Relaxed surfaces of RaAu (Pm-3m)

Miller indices refer to the conventional cell with roughly a = 4.1 Å. A slab's termination, or an adsorbate's site, needn't be the most stable one. Unless it was free, the lattice is the bulk crystal's, which may come from another functional.

A (110) slab (5 Au and 5 Ra atoms), relaxed in r2SCAN with the first 2 atoms held:
10
Lattice="4.1017 0 0 0 5.8007 0 0 0 27.5214" pbc="T T F"
Ra 0 0 13.761
Au 2.051 2.9 13.761
Ra 0 0 7.913
Au 2.051 2.9 8.196
Au 2.051 0 10.711
Ra 0 2.9 10.875
Ra 0 2.9 16.646
Au 2.051 0 16.81
Au 2.051 2.9 19.325
Ra 0 0 19.608

A (321) slab (14 Au and 14 Ra atoms), relaxed in r2SCAN with the first 12 atoms held:
28
Lattice="7.1044 0 0 2.3681 8.8607 0 0 0 30.171" pbc="T T F"
Ra 2.368 5.063 12.345
Au 5.92 5.063 12.345
Au 3.552 1.899 13.441
Ra 7.104 1.899 13.441
Au 3.552 7.595 14.537
Ra 7.104 7.595 14.537
Au 1.184 4.43 15.634
Ra 4.736 4.43 15.634
Ra 2.368 1.266 16.73
Au 5.92 1.266 16.73
Ra 2.368 6.962 17.826
Au 5.92 6.962 17.826
Ra 0.577 0.091 7.874
Au 6.524 8.647 8.426
Ra 7.288 5.502 8.883
Au 3.675 5.872 9.273
Ra 4.552 2.583 10.068
Au 1.023 2.428 10.264
Au 8.381 8.195 10.882
Ra 4.83 8.181 11.354
Ra 7.011 3.844 18.817
Au 3.46 3.83 19.289
Au 1.346 0.736 19.907
Ra 4.92 0.582 20.103
Au 8.166 6.153 20.898
Ra 4.552 6.523 21.288
Au 5.317 3.378 21.745
Ra 1.791 3.074 22.297

A (211) slab (18 Au and 18 Ra atoms), relaxed in r2SCAN with the first 16 atoms held:
36
Lattice="7.1044 0 0 0 11.6014 0 0 0 30.9907" pbc="T T F"
Ra 0 2.9 12.984
Au 3.552 2.9 12.984
Ra 0 8.701 12.984
Au 3.552 8.701 12.984
Au 1.184 0 14.658
Ra 4.736 0 14.658
Au 1.184 5.801 14.658
Ra 4.736 5.801 14.658
Ra 2.368 2.9 16.333
Au 5.92 2.9 16.333
Ra 2.368 8.701 16.333
Au 5.92 8.701 16.333
Ra 0 0 18.007
Au 3.552 0 18.007
Ra 0 5.801 18.007
Au 3.552 5.801 18.007
Ra 0.762 0.016 7.892
Au 4.341 0.006 8.474
Ra 4.916 3.081 9.47
Ra 4.916 8.526 9.469
Au 1.355 8.914 9.849
Au 1.362 2.702 9.858
Au 6.098 11.589 10.939
Ra 2.122 5.804 11.203
Ra 2.584 0.002 11.432
Au 5.681 5.804 11.426
Ra 4.52 2.899 19.559
Au 1.424 8.698 19.565
Ra 4.983 8.698 19.788
Au 1.007 2.912 20.052
Au 5.742 0.198 21.133
Au 5.749 5.588 21.142
Ra 2.189 5.975 21.522
Ra 2.188 11.421 21.521
Au 2.763 2.894 22.517
Ra 6.342 2.885 23.099

A (221) slab (22 Au and 22 Ra atoms), relaxed in r2SCAN with the first 18 atoms held:
44
Lattice="9.1717 0 0 -3.6687 11.0061 0 0 0 30.9597" pbc="T T F"
Ra 5.503 1.834 12.745
Ra 3.669 7.337 12.745
Au 6.42 5.197 13.429
Au 4.586 10.7 13.429
Ra 0 3.057 14.113
Ra -1.834 8.56 14.113
Au 2.752 0.917 14.796
Au 0.917 6.42 14.796
Ra 3.669 4.28 15.48
Ra 1.834 9.783 15.48
Au 6.42 2.14 16.163
Au 4.586 7.643 16.163
Ra 0 0 16.847
Ra -1.834 5.503 16.847
Au 0.917 3.363 17.531
Au -0.917 8.866 17.531
Ra 3.669 1.223 18.214
Ra 1.834 6.726 18.214
Au 1.152 0.38 8.299
Ra 1.6 3.651 8.622
Ra -0.197 9.039 8.617
Au 4.351 1.447 9.541
Au 2.538 6.949 9.556
Ra 3.769 10.42 9.793
Ra 5.565 4.916 9.862
Au -0.873 2.825 10.81
Au -2.672 8.22 10.804
Ra 1.834 0.606 11.5
Ra 0.015 6.122 11.561
Au 2.807 3.993 11.885
Au 0.974 9.501 11.878
Au 4.53 4.567 19.074
Au 2.695 10.065 19.082
Ra 7.323 2.438 19.398
Ra 5.503 7.954 19.46
Au -0.961 5.736 20.149
Au 0.838 0.341 20.156
Ra 1.772 3.645 21.097
Ra -0.101 9.146 21.166
Au 4.799 1.611 21.404
Au 2.986 7.113 21.418
Ra 5.737 4.91 22.338
Ra 3.866 10.527 22.342
Au 6.185 8.181 22.661
